Relaxed structures: P63mc CdSe(0001)A on P63/mmc MoS2(0001)

4 cells of CdSe(0001)A on 7 of MoS2(0001), with [2-1-10] along [5-4-10]; the film is strained by −3.0% and −3.0% in the plane and +2.7% along its normal. The learned potential PET-MAD placed the film on the substrate, for up to three pairs of terminations. DFT then relaxed up to 6 Å on each side of the interface, with the rest of the substrate held and the rest of the film rigid, and the same atoms of each slab alone.

The interface (28 Cd, 28 Mo, 56 S and 28 Se atoms), relaxed in r2SCAN+rVV10:
140
Lattice="-1.5874 8.2483 0 -6.3495 -5.4989 0 0 0 61.44" pbc="T T F"
S -6.351 -1.832 6.816
S -3.176 -1.832 6.816
S -4.763 0.918 6.816
S -1.589 0.918 6.816
S -6.351 3.667 6.816
S -3.176 3.667 6.816
S -1.589 6.417 6.816
Mo -6.352 -3.666 8.371
Mo -4.764 -0.916 8.371
Mo -1.59 -0.916 8.371
Mo -6.352 1.833 8.371
Mo -3.177 1.833 8.371
Mo -4.764 4.583 8.371
Mo -1.59 4.583 8.371
S -6.352 -1.831 9.927
S -3.177 -1.831 9.927
S -4.764 0.918 9.927
S -1.589 0.918 9.927
S -6.352 3.668 9.927
S -3.177 3.668 9.927
S -1.589 6.417 9.927
S -6.349 -3.666 12.977
S -4.762 -0.916 12.977
S -1.587 -0.916 12.977
S -6.349 1.833 12.977
S -3.175 1.833 12.977
S -4.762 4.582 12.977
S -1.587 4.582 12.977
Mo -6.349 -1.833 14.533
Mo -3.175 -1.833 14.533
Mo -4.762 0.916 14.533
Mo -1.587 0.916 14.533
Mo -6.349 3.666 14.533
Mo -3.175 3.666 14.533
Mo -1.587 6.415 14.533
S -6.349 -3.666 16.088
S -4.762 -0.916 16.088
S -1.587 -0.916 16.088
S -6.349 1.833 16.088
S -3.175 1.833 16.088
S -4.762 4.582 16.088
S -1.587 4.582 16.088
S -6.349 -1.833 19.178
S -3.175 -1.833 19.178
S -4.762 0.916 19.178
S -1.587 0.916 19.178
S -6.349 3.666 19.178
S -3.175 3.666 19.178
S -1.587 6.415 19.178
Mo -6.349 -3.666 20.734
Mo -4.762 -0.916 20.734
Mo -1.587 -0.916 20.734
Mo -6.349 1.833 20.734
Mo -3.175 1.833 20.734
Mo -4.762 4.582 20.734
Mo -1.587 4.582 20.734
S -6.349 -1.833 22.29
S -3.175 -1.833 22.29
S -4.762 0.916 22.29
S -1.587 0.916 22.29
S -6.349 3.666 22.29
S -3.175 3.666 22.29
S -1.587 6.415 22.29
S -6.348 -3.67 25.346
S -4.758 -0.93 25.345
S -1.585 -0.928 25.343
S -6.351 1.824 25.339
S -3.171 1.824 25.329
S -4.765 4.572 25.342
S -1.581 4.576 25.341
Mo -6.349 -1.839 26.904
Mo -3.169 -1.845 26.9
Mo -4.758 0.909 26.887
Mo -1.588 0.907 26.891
Mo -6.35 3.651 26.897
Mo -3.172 3.656 26.887
Mo -1.586 6.405 26.901
S -6.34 1.816 28.45
S -3.174 1.828 28.432
S -6.354 -3.674 28.456
S -4.749 -0.921 28.453
S -1.584 -0.92 28.457
S -4.762 4.562 28.45
S -1.595 4.574 28.457
Cd -4.01 -0.909 31.613
Cd -0.539 2.04 31.592
Cd -4.846 3.545 31.643
Se -6.542 -0.945 31.772
Se -7.205 2.592 31.777
Se -3.61 5.766 31.766
Se -3.124 1.557 31.858
Cd -6.355 -1.178 34.403
Cd -7.12 2.873 34.41
Cd -3.89 5.685 34.404
Cd -3.137 1.535 34.526
Se -3.954 -0.78 35.417
Se -0.725 2.005 35.421
Se -4.741 3.404 35.413
Se -1.554 6.127 35.474
Cd -3.932 -0.747 38.069
Cd -0.757 2.002 38.069
Cd -4.726 3.377 38.069
Cd -1.551 6.126 38.069
Se -6.313 -1.205 39.05
Se -3.138 1.545 39.05
Se -7.106 2.919 39.05
Se -3.932 5.669 39.05
Cd -6.312 -1.204 41.688
Cd -3.137 1.546 41.688
Cd -7.106 2.92 41.688
Cd -3.931 5.67 41.688
Se -3.931 -0.745 42.669
Se -0.756 2.005 42.669
Se -4.725 3.379 42.669
Se -1.55 6.129 42.669
Cd -3.932 -0.747 45.307
Cd -0.757 2.002 45.307
Cd -4.726 3.377 45.307
Cd -1.551 6.126 45.307
Se -6.313 -1.205 46.288
Se -3.138 1.545 46.288
Se -7.106 2.919 46.288
Se -3.932 5.669 46.288
Cd -6.312 -1.204 48.927
Cd -3.137 1.546 48.927
Cd -7.106 2.92 48.927
Cd -3.931 5.67 48.927
Se -0.753 1.999 49.856
Se -4.732 3.377 49.858
Se -1.548 6.134 49.855
Se -3.932 -0.745 50.008
Cd -0.643 1.853 52.475
Cd -4.91 3.338 52.477
Cd -1.476 6.294 52.474
Cd -3.932 -0.746 52.698
Se -6.386 -1.23 53.546
Se -3.117 1.611 53.548
Se -3.88 5.612 53.53
Se -7.109 2.915 53.744
Cd -2.346 3.841 54.63

The strained slab of P63mc CdSe(0001)A alone (28 Cd and 28 Se atoms), relaxed in r2SCAN+rVV10:
56
Lattice="-1.5874 8.2483 0 -6.3495 -5.4989 0 0 0 36" pbc="T T F"
Se -6.526 -0.95 6.586
Cd -3.996 -0.92 6.56
Se -3.135 1.558 6.626
Cd -0.545 2.04 6.555
Se -7.226 2.583 6.582
Cd -4.873 3.536 6.555
Se -3.614 5.738 6.584
Cd -6.351 -1.177 9.217
Cd -7.131 2.848 9.214
Cd -3.886 5.666 9.215
Cd -3.14 1.537 9.302
Se -3.943 -0.78 10.227
Se -0.729 1.996 10.228
Se -4.751 3.389 10.227
Se -1.557 6.112 10.296
Cd -3.934 -0.76 12.88
Cd -0.76 1.989 12.88
Cd -4.728 3.364 12.88
Cd -1.554 6.113 12.88
Se -6.315 -1.218 13.861
Se -3.14 1.532 13.861
Se -7.109 2.906 13.861
Se -3.934 5.656 13.861
Cd -6.315 -1.217 16.499
Cd -3.14 1.533 16.499
Cd -7.109 2.907 16.499
Cd -3.934 5.657 16.499
Se -3.934 -0.758 17.479
Se -0.759 1.992 17.479
Se -4.727 3.366 17.479
Se -1.553 6.116 17.479
Cd -3.934 -0.76 20.118
Cd -0.76 1.989 20.118
Cd -4.728 3.364 20.118
Cd -1.554 6.113 20.118
Se -6.315 -1.218 21.099
Se -3.14 1.532 21.099
Se -7.109 2.906 21.099
Se -3.934 5.656 21.099
Cd -6.315 -1.217 23.737
Cd -3.14 1.533 23.737
Cd -7.109 2.907 23.737
Cd -3.934 5.657 23.737
Se -0.756 1.986 24.667
Se -4.734 3.364 24.669
Se -1.55 6.121 24.666
Se -3.934 -0.758 24.819
Cd -0.646 1.84 27.286
Cd -4.913 3.325 27.288
Cd -1.478 6.281 27.285
Cd -3.934 -0.759 27.509
Se -3.882 5.599 28.341
Se -6.388 -1.243 28.356
Se -3.12 1.599 28.359
Se -7.112 2.902 28.555
Cd -2.349 3.828 29.441

The interface (28 Cd, 28 Mo, 56 S and 28 Se atoms), relaxed in r2SCAN+rVV10:
140
Lattice="-1.5874 8.2483 0 -6.3495 -5.4989 0 0 0 64" pbc="T T F"
S -6.351 -1.832 7.666
S -3.176 -1.832 7.666
S -4.763 0.918 7.666
S -1.589 0.918 7.666
S -6.351 3.667 7.666
S -3.176 3.667 7.666
S -1.589 6.417 7.666
Mo -6.352 -3.666 9.221
Mo -4.764 -0.916 9.221
Mo -1.59 -0.916 9.221
Mo -6.352 1.833 9.221
Mo -3.177 1.833 9.221
Mo -4.764 4.583 9.221
Mo -1.59 4.583 9.221
S -6.352 -1.831 10.777
S -3.177 -1.831 10.777
S -4.764 0.918 10.777
S -1.589 0.918 10.777
S -6.352 3.668 10.777
S -3.177 3.668 10.777
S -1.589 6.417 10.777
S -6.349 -3.666 13.827
S -4.762 -0.916 13.827
S -1.587 -0.916 13.827
S -6.349 1.833 13.827
S -3.175 1.833 13.827
S -4.762 4.582 13.827
S -1.587 4.582 13.827
Mo -6.349 -1.833 15.383
Mo -3.175 -1.833 15.383
Mo -4.762 0.916 15.383
Mo -1.587 0.916 15.383
Mo -6.349 3.666 15.383
Mo -3.175 3.666 15.383
Mo -1.587 6.415 15.383
S -6.349 -3.666 16.938
S -4.762 -0.916 16.938
S -1.587 -0.916 16.938
S -6.349 1.833 16.938
S -3.175 1.833 16.938
S -4.762 4.582 16.938
S -1.587 4.582 16.938
S -6.349 -1.833 20.028
S -3.175 -1.833 20.028
S -4.762 0.916 20.028
S -1.587 0.916 20.028
S -6.349 3.666 20.028
S -3.175 3.666 20.028
S -1.587 6.415 20.028
Mo -6.349 -3.666 21.584
Mo -4.762 -0.916 21.584
Mo -1.587 -0.916 21.584
Mo -6.349 1.833 21.584
Mo -3.175 1.833 21.584
Mo -4.762 4.582 21.584
Mo -1.587 4.582 21.584
S -6.349 -1.833 23.139
S -3.175 -1.833 23.139
S -4.762 0.916 23.139
S -1.587 0.916 23.139
S -6.349 3.666 23.139
S -3.175 3.666 23.139
S -1.587 6.415 23.139
S -6.334 -3.661 26.191
S -4.766 -0.913 26.191
S -1.582 -0.919 26.174
S -6.343 1.833 26.185
S -3.17 1.831 26.185
S -4.755 4.579 26.185
S -1.58 4.569 26.19
Mo -3.17 -1.828 27.729
Mo -4.758 0.919 27.747
Mo -1.574 0.911 27.729
Mo -6.339 3.662 27.747
Mo -3.171 3.66 27.747
Mo -1.588 6.408 27.728
Mo -6.344 -1.835 27.755
S -6.343 -3.674 29.306
S -4.752 -0.915 29.306
S -1.581 -0.918 29.294
S -6.362 1.821 29.284
S -3.151 1.82 29.284
S -4.755 4.601 29.284
S -1.586 4.582 29.306
Se -4.755 2.74 31.802
Cd -4.662 -3.828 33.275
Cd -5.465 0.606 33.272
Cd -2.55 3.185 33.276
Se -6.341 -1.842 33.98
Cd -1.581 -0.941 34.312
Se -3.188 0.964 34.615
Se -7.07 2.269 34.617
Se -4.008 4.964 34.629
Cd -6.341 -1.849 36.913
Cd -3.176 0.909 37.212
Cd -7.123 2.277 37.212
Cd -3.964 5.012 37.221
Se -4.755 -3.685 38.122
Se -1.58 -0.935 38.122
Se -5.548 0.44 38.122
Se -2.374 3.189 38.122
Cd -4.753 -3.686 40.761
Cd -1.578 -0.937 40.761
Cd -5.547 0.438 40.761
Cd -2.372 3.187 40.761
Se -6.341 -1.853 41.742
Se -3.166 0.897 41.742
Se -7.135 2.271 41.742
Se -3.96 5.021 41.742
Cd -6.341 -1.852 44.38
Cd -3.167 0.897 44.38
Cd -7.135 2.272 44.38
Cd -3.96 5.022 44.38
Se -4.755 -3.685 45.361
Se -1.58 -0.935 45.361
Se -5.548 0.44 45.361
Se -2.374 3.189 45.361
Cd -4.753 -3.686 47.999
Cd -1.578 -0.937 47.999
Cd -5.547 0.438 47.999
Cd -2.372 3.187 47.999
Se -6.341 -1.853 48.98
Se -3.166 0.897 48.98
Se -7.135 2.271 48.98
Se -3.96 5.021 48.98
Cd -6.348 -1.846 51.615
Cd -3.169 0.898 51.617
Cd -7.138 2.266 51.616
Cd -3.956 5.022 51.616
Se -4.757 -3.684 52.533
Se -1.585 -0.932 52.616
Se -5.544 0.44 52.617
Se -2.377 3.182 52.618
Cd -4.753 -3.683 55.174
Cd -5.987 0.349 55.214
Cd -2.227 3.611 55.214
Cd -2.871 6.972 55.211
Se -6.296 -1.912 56.365
Se -7.107 2.343 56.361
Se -4.033 5.007 56.363

The strained slab of P63mc CdSe(0001)A alone (28 Cd and 28 Se atoms), relaxed in r2SCAN+rVV10:
56
Lattice="-1.5874 8.2483 0 -6.3495 -5.4989 0 0 0 38.4" pbc="T T F"
Se -4.755 2.729 6.841
Cd -4.607 -3.861 8.448
Cd -5.476 0.65 8.44
Cd -2.6 3.15 8.449
Se -6.345 -1.854 9.141
Cd -1.584 -0.921 9.6
Se -3.227 0.961 9.828
Se -7.063 2.283 9.823
Se -3.988 4.963 9.82
Cd -6.344 -1.86 12.052
Cd -3.179 0.904 12.427
Cd -7.118 2.268 12.42
Cd -3.967 4.996 12.418
Se -4.756 -3.692 13.316
Se -1.581 -0.942 13.316
Se -5.55 0.433 13.316
Se -2.375 3.182 13.316
Cd -4.755 -3.693 15.954
Cd -1.58 -0.944 15.954
Cd -5.548 0.431 15.954
Cd -2.374 3.18 15.954
Se -6.343 -1.86 16.935
Se -3.168 0.89 16.935
Se -7.136 2.264 16.935
Se -3.961 5.014 16.935
Cd -6.343 -1.859 19.574
Cd -3.168 0.891 19.574
Cd -7.137 2.265 19.574
Cd -3.962 5.015 19.574
Se -4.756 -3.692 20.554
Se -1.581 -0.942 20.554
Se -5.55 0.433 20.554
Se -2.375 3.182 20.554
Cd -4.755 -3.693 23.193
Cd -1.58 -0.944 23.193
Cd -5.548 0.431 23.193
Cd -2.374 3.18 23.193
Se -6.343 -1.86 24.173
Se -3.168 0.89 24.173
Se -7.136 2.264 24.173
Se -3.961 5.014 24.173
Cd -6.35 -1.853 26.809
Cd -3.171 0.891 26.811
Cd -7.14 2.259 26.809
Cd -3.958 5.015 26.81
Se -4.759 -3.691 27.727
Se -1.587 -0.939 27.81
Se -5.545 0.433 27.811
Se -2.379 3.175 27.812
Cd -4.754 -3.69 30.368
Cd -5.989 0.342 30.407
Cd -2.229 3.604 30.407
Cd -2.873 6.965 30.404
Se -6.298 -1.919 31.559
Se -7.109 2.336 31.554
Se -4.034 5 31.556
